Relaxed structures: Cmcm CaPtO3(001) on F-43m CdTe(110)

6 cells of CaPtO3(001) on 3 of CdTe(110), with [3-10] along [001]; the film is strained by +2.4% and −4.9% in the plane and +1.4% along its normal. The learned potential PET-MAD placed the film on the substrate, for up to three pairs of terminations. DFT then relaxed up to 6 Å on each side of the interface, with the rest of the substrate held and the rest of the film rigid, and the same atoms of each slab alone.

The interface (36 Ca, 30 Cd, 108 O, 36 Pt and 30 Te atoms), relaxed in r2SCAN+rVV10:
240
Lattice="0 6.5269 0 -13.8457 0 0 0 0 57.6" pbc="T T F"
Te -9.233 5.041 6.549
Te -4.618 5.041 6.549
Te -0.002 5.041 6.549
Cd -11.542 3.733 7.355
Cd -6.927 3.733 7.355
Cd -2.311 3.733 7.355
Cd -9.231 6.459 8.969
Cd -4.616 6.459 8.969
Cd -0.001 6.459 8.969
Te -11.541 1.579 9.097
Te -6.926 1.579 9.097
Te -2.31 1.579 9.097
Cd -11.538 3.264 11.36
Cd -6.923 3.264 11.36
Cd -2.308 3.264 11.36
Te -9.23 4.895 11.36
Te -4.615 4.895 11.36
Te 0 4.895 11.36
Cd -9.23 0 13.667
Cd -4.615 0 13.667
Cd 0 0 13.667
Te -11.538 1.632 13.667
Te -6.923 1.632 13.667
Te -2.308 1.632 13.667
Cd -11.538 3.264 15.975
Cd -6.923 3.264 15.975
Cd -2.308 3.264 15.975
Te -9.23 4.895 15.975
Te -4.615 4.895 15.975
Te 0 4.895 15.975
Cd -9.23 0 18.282
Cd -4.615 0 18.282
Cd 0 0 18.282
Te -11.538 1.632 18.282
Te -6.923 1.632 18.282
Te -2.308 1.632 18.282
Cd -11.538 3.264 20.59
Cd -6.923 3.264 20.59
Cd -2.308 3.264 20.59
Te -9.23 4.895 20.59
Te -4.615 4.895 20.59
Te 0 4.895 20.59
Cd -9.23 0 22.898
Cd -4.615 0 22.898
Cd 0 0 22.898
Te -11.538 1.632 22.898
Te -6.923 1.632 22.898
Te -2.308 1.632 22.898
Cd -6.692 3.67 24.724
Cd -2.289 3.446 25.032
Cd -11.778 3.605 24.97
Te -9.186 4.838 25.238
Te -0.15 5.157 25.326
Te -4.536 5.18 25.456
Te -11.628 1.225 26.438
Te -1.433 1.791 27.629
Cd -9.83 6.036 27.723
Te -6.558 3.388 27.967
O -8.044 2.101 28.551
O -13.144 4.544 28.631
Cd -12.809 0.171 28.706
Cd -3.943 2.055 28.67
Ca -1.563 4.678 28.686
O -4.075 6.359 28.667
Ca -10.34 2.588 28.799
Ca -6.297 6.469 28.878
O -8.268 6.237 30.096
O -12.981 1.969 30.164
O -3.704 4.036 30.158
O -10.692 4.134 30.211
O -1.489 6.275 30.222
O -5.975 1.772 30.312
Pt -10.303 6.083 30.347
Pt -1.161 1.73 30.416
Pt -5.731 3.781 30.502
Pt -12.702 3.959 30.486
Pt -3.494 6.026 30.545
Pt -7.97 1.669 30.571
O -0.89 3.722 30.748
O -10.004 1.537 30.75
O -3.2 1.489 30.826
O -12.34 5.921 30.812
O -7.712 3.608 30.939
O -5.512 5.748 30.882
Ca -12.113 1.127 32.371
O -7.51 1.151 32.424
O -0.599 1.248 32.357
Ca -2.858 3.292 32.369
O -12.138 3.364 32.373
Ca -9.864 3.355 32.392
O -5.159 3.382 32.41
Ca -7.554 5.443 32.393
O -2.864 5.533 32.415
Ca -0.593 5.508 32.384
O -9.821 5.588 32.42
Ca -5.183 1.104 32.465
O -10.099 1.492 33.898
O -3.18 1.488 33.903
O -7.797 3.665 33.925
O -0.87 3.67 33.892
O -12.408 5.842 33.893
O -5.485 5.837 33.923
Pt -1.158 1.698 34.243
Pt -12.694 3.867 34.243
Pt -8.09 1.691 34.26
Pt -5.774 3.869 34.258
Pt -10.381 6.04 34.257
Pt -3.458 6.036 34.26
O -12.983 1.891 34.593
O -6.06 1.891 34.593
O -10.675 4.067 34.593
O -3.752 4.067 34.593
O -8.367 6.243 34.593
O -1.445 6.243 34.593
O -10.974 0.011 36.114
O -4.051 0.011 36.114
Ca -13.264 0.088 36.114
Ca -6.341 0.088 36.114
O -8.666 2.187 36.114
O -1.744 2.187 36.114
Ca -10.957 2.264 36.114
Ca -4.034 2.264 36.114
O -13.282 4.362 36.114
Ca -8.649 4.439 36.114
O -6.359 4.362 36.114
Ca -1.726 4.439 36.114
O -12.981 1.893 37.635
O -6.059 1.893 37.635
O -10.674 4.069 37.635
O -3.751 4.069 37.635
O -8.366 6.245 37.635
O -1.443 6.245 37.635
Pt -8.08 1.697 37.978
Pt -1.157 1.697 37.978
Pt -12.695 3.873 37.978
Pt -5.773 3.873 37.978
Pt -10.388 6.048 37.978
Pt -3.465 6.048 37.978
O -10.102 1.5 38.323
O -3.179 1.5 38.323
O -7.795 3.676 38.323
O -0.872 3.676 38.323
O -12.41 5.852 38.323
O -5.487 5.852 38.323
Ca -12.128 1.13 39.844
Ca -5.205 1.13 39.844
O -7.494 1.205 39.843
O -0.571 1.205 39.843
Ca -9.821 3.305 39.844
Ca -2.898 3.305 39.844
O -12.109 3.381 39.843
O -5.186 3.381 39.843
Ca -7.513 5.481 39.844
Ca -0.59 5.481 39.844
O -9.802 5.556 39.843
O -2.879 5.556 39.843
O -10.104 1.5 41.367
O -3.181 1.5 41.367
O -7.796 3.675 41.367
O -0.873 3.675 41.367
O -12.411 5.851 41.367
O -5.489 5.851 41.367
Pt -8.081 1.696 41.708
Pt -1.158 1.696 41.708
Pt -12.696 3.871 41.708
Pt -5.773 3.871 41.708
Pt -10.389 6.047 41.708
Pt -3.466 6.047 41.708
O -12.983 1.891 42.053
O -6.06 1.891 42.053
O -10.675 4.067 42.053
O -3.752 4.067 42.053
O -8.367 6.243 42.053
O -1.445 6.243 42.053
O -10.974 0.011 43.573
O -4.051 0.011 43.573
Ca -13.264 0.088 43.573
Ca -6.341 0.088 43.573
O -8.666 2.187 43.573
O -1.744 2.187 43.573
Ca -10.957 2.264 43.573
Ca -4.034 2.264 43.573
O -13.282 4.362 43.573
Ca -8.649 4.439 43.573
O -6.359 4.362 43.573
Ca -1.726 4.439 43.573
O -12.981 1.893 45.094
O -6.059 1.893 45.094
O -10.674 4.069 45.094
O -3.751 4.069 45.094
O -8.366 6.245 45.094
O -1.443 6.245 45.094
Pt -8.08 1.697 45.438
Pt -1.157 1.697 45.438
Pt -12.695 3.873 45.438
Pt -5.773 3.873 45.438
Pt -10.388 6.048 45.438
Pt -3.465 6.048 45.438
O -10.099 1.499 45.771
O -3.18 1.495 45.774
O -7.795 3.67 45.774
O -0.869 3.675 45.771
O -12.411 5.846 45.774
O -5.484 5.851 45.771
Ca -12.124 1.1 47.31
Ca -5.188 1.133 47.347
O -7.468 1.187 47.26
O -0.579 1.224 47.283
Ca -9.803 3.309 47.347
Ca -2.893 3.276 47.31
O -12.083 3.362 47.26
O -5.194 3.4 47.283
Ca -7.508 5.451 47.31
O -2.852 5.538 47.26
Ca -0.572 5.485 47.347
O -9.81 5.575 47.283
O -3.224 1.433 48.838
O -10.086 1.455 48.81
O -7.839 3.609 48.838
O -0.856 3.631 48.81
O -12.454 5.785 48.838
O -5.471 5.806 48.81
Pt -8.08 1.62 49.124
Pt -12.695 3.796 49.124
Pt -3.465 5.971 49.124
Pt -1.215 1.675 49.183
Pt -5.83 3.85 49.183
Pt -10.446 6.026 49.183
O -13.054 1.873 49.477
O -6.066 1.879 49.48
O -3.824 4.049 49.477
O -10.682 4.055 49.48
O -8.439 6.224 49.477
O -1.451 6.23 49.48
Ca -13.117 0.19 50.853
Ca -3.886 2.365 50.853
Ca -8.502 4.541 50.853
O -1.688 1.859 51.083
O -6.303 4.034 51.083
O -10.918 6.21 51.083

The strained slab of Cmcm CaPtO3(001) alone (36 Ca, 108 O and 36 Pt atoms), relaxed in r2SCAN+rVV10:
180
Lattice="0 6.5269 0 -13.8457 0 0 0 0 35.84" pbc="T T F"
O -8.717 1.877 6.702
O -13.332 4.053 6.702
O -4.102 6.228 6.702
Ca -6.312 0.103 6.955
Ca -10.928 2.279 6.955
Ca -1.697 4.454 6.955
O -6.216 1.887 8.225
O -10.831 4.062 8.225
O -1.601 6.238 8.225
O -13.054 1.893 8.287
O -3.825 4.069 8.287
O -8.44 6.244 8.287
Pt -1.24 1.626 8.649
Pt -8.207 1.686 8.573
Pt -5.856 3.801 8.649
Pt -12.822 3.861 8.573
Pt -10.471 5.977 8.649
Pt -3.592 6.037 8.573
O -3.23 1.47 8.906
O -7.845 3.646 8.906
O -12.46 5.821 8.906
O -10.209 1.44 8.969
O -0.979 3.615 8.969
O -5.594 5.791 8.969
Ca -12.172 1.148 10.415
Ca -5.257 1.115 10.444
Ca -9.872 3.291 10.444
Ca -2.941 3.324 10.415
Ca -7.557 5.499 10.415
Ca -0.641 5.467 10.444
O -7.544 1.229 10.473
O -0.586 1.192 10.513
O -12.159 3.404 10.473
O -5.201 3.367 10.512
O -9.816 5.543 10.512
O -2.929 5.58 10.473
O -10.142 1.505 11.984
O -3.212 1.507 11.971
O -7.827 3.683 11.971
O -0.911 3.681 11.984
O -12.442 5.858 11.971
O -5.526 5.856 11.984
Pt -8.117 1.705 12.326
Pt -1.202 1.71 12.329
Pt -12.732 3.88 12.326
Pt -5.817 3.886 12.328
Pt -10.433 6.061 12.329
Pt -3.502 6.056 12.326
O -13.023 1.907 12.667
O -6.101 1.907 12.667
O -10.716 4.083 12.667
O -3.793 4.083 12.667
O -8.408 6.258 12.667
O -1.485 6.258 12.667
O -11.015 0.027 14.187
O -4.092 0.027 14.187
Ca -13.305 0.104 14.187
Ca -6.382 0.104 14.187
O -8.707 2.202 14.187
O -1.784 2.202 14.187
Ca -10.998 2.279 14.187
Ca -4.075 2.279 14.187
O -13.322 4.378 14.187
O -6.4 4.378 14.187
Ca -8.69 4.455 14.187
Ca -1.767 4.455 14.187
O -13.022 1.909 15.708
O -6.099 1.909 15.708
O -10.715 4.085 15.708
O -3.792 4.085 15.708
O -8.407 6.26 15.708
O -1.484 6.26 15.708
Pt -8.121 1.713 16.052
Pt -1.198 1.713 16.052
Pt -12.736 3.888 16.052
Pt -5.813 3.888 16.052
Pt -10.429 6.064 16.052
Pt -3.506 6.064 16.052
O -10.143 1.516 16.397
O -3.22 1.516 16.397
O -7.835 3.692 16.397
O -0.913 3.692 16.397
O -12.451 5.867 16.397
O -5.528 5.867 16.397
Ca -12.169 1.145 17.918
Ca -5.246 1.145 17.918
O -7.535 1.221 17.916
O -0.612 1.221 17.916
Ca -9.861 3.321 17.918
Ca -2.939 3.321 17.918
O -12.15 3.396 17.916
O -5.227 3.396 17.916
Ca -7.554 5.497 17.918
Ca -0.631 5.497 17.918
O -9.843 5.572 17.916
O -2.92 5.572 17.916
O -10.145 1.515 19.44
O -3.222 1.515 19.44
O -7.837 3.691 19.44
O -0.914 3.691 19.44
O -12.452 5.867 19.44
O -5.529 5.867 19.44
Pt -8.122 1.711 19.782
Pt -1.199 1.711 19.782
Pt -12.737 3.887 19.782
Pt -5.814 3.887 19.782
Pt -10.43 6.062 19.782
Pt -3.507 6.062 19.782
O -13.023 1.907 20.126
O -6.101 1.907 20.126
O -10.716 4.083 20.126
O -3.793 4.083 20.126
O -8.408 6.258 20.126
O -1.485 6.258 20.126
O -11.015 0.027 21.646
O -4.092 0.027 21.646
Ca -13.305 0.104 21.647
Ca -6.382 0.104 21.647
O -8.707 2.202 21.646
O -1.784 2.202 21.646
Ca -10.998 2.279 21.647
Ca -4.075 2.279 21.647
O -13.322 4.378 21.646
O -6.4 4.378 21.646
Ca -8.69 4.455 21.647
Ca -1.767 4.455 21.647
O -13.022 1.909 23.168
O -6.099 1.909 23.168
O -10.715 4.085 23.168
O -3.792 4.085 23.168
O -8.407 6.26 23.168
O -1.484 6.26 23.168
Pt -8.121 1.713 23.511
Pt -1.198 1.713 23.511
Pt -12.736 3.888 23.511
Pt -5.813 3.888 23.511
Pt -10.429 6.064 23.511
Pt -3.506 6.064 23.511
O -10.14 1.515 23.844
O -3.221 1.51 23.847
O -7.836 3.686 23.847
O -0.909 3.691 23.844
O -12.451 5.862 23.847
O -5.525 5.866 23.844
O -7.508 1.202 25.333
O -12.124 3.378 25.333
O -2.893 5.553 25.333
Ca -12.164 1.116 25.384
Ca -5.229 1.149 25.421
O -0.62 1.24 25.357
Ca -9.844 3.325 25.421
Ca -2.934 3.291 25.384
O -5.235 3.415 25.357
Ca -7.549 5.467 25.384
Ca -0.613 5.5 25.421
O -9.851 5.591 25.357
O -3.264 1.449 26.911
O -10.127 1.471 26.884
O -7.88 3.624 26.911
O -0.897 3.646 26.884
O -12.495 5.8 26.911
O -5.512 5.822 26.884
Pt -8.121 1.636 27.197
Pt -12.736 3.811 27.197
Pt -3.506 5.987 27.197
Pt -1.256 1.69 27.257
Pt -5.871 3.866 27.257
Pt -10.487 6.042 27.257
O -13.095 1.889 27.55
O -6.107 1.895 27.553
O -10.722 4.071 27.553
O -3.865 4.065 27.55
O -8.48 6.24 27.55
O -1.492 6.246 27.553
Ca -13.158 0.206 28.927
Ca -3.927 2.381 28.927
Ca -8.543 4.557 28.927
O -1.729 1.874 29.157
O -6.344 4.05 29.157
O -10.959 6.226 29.157
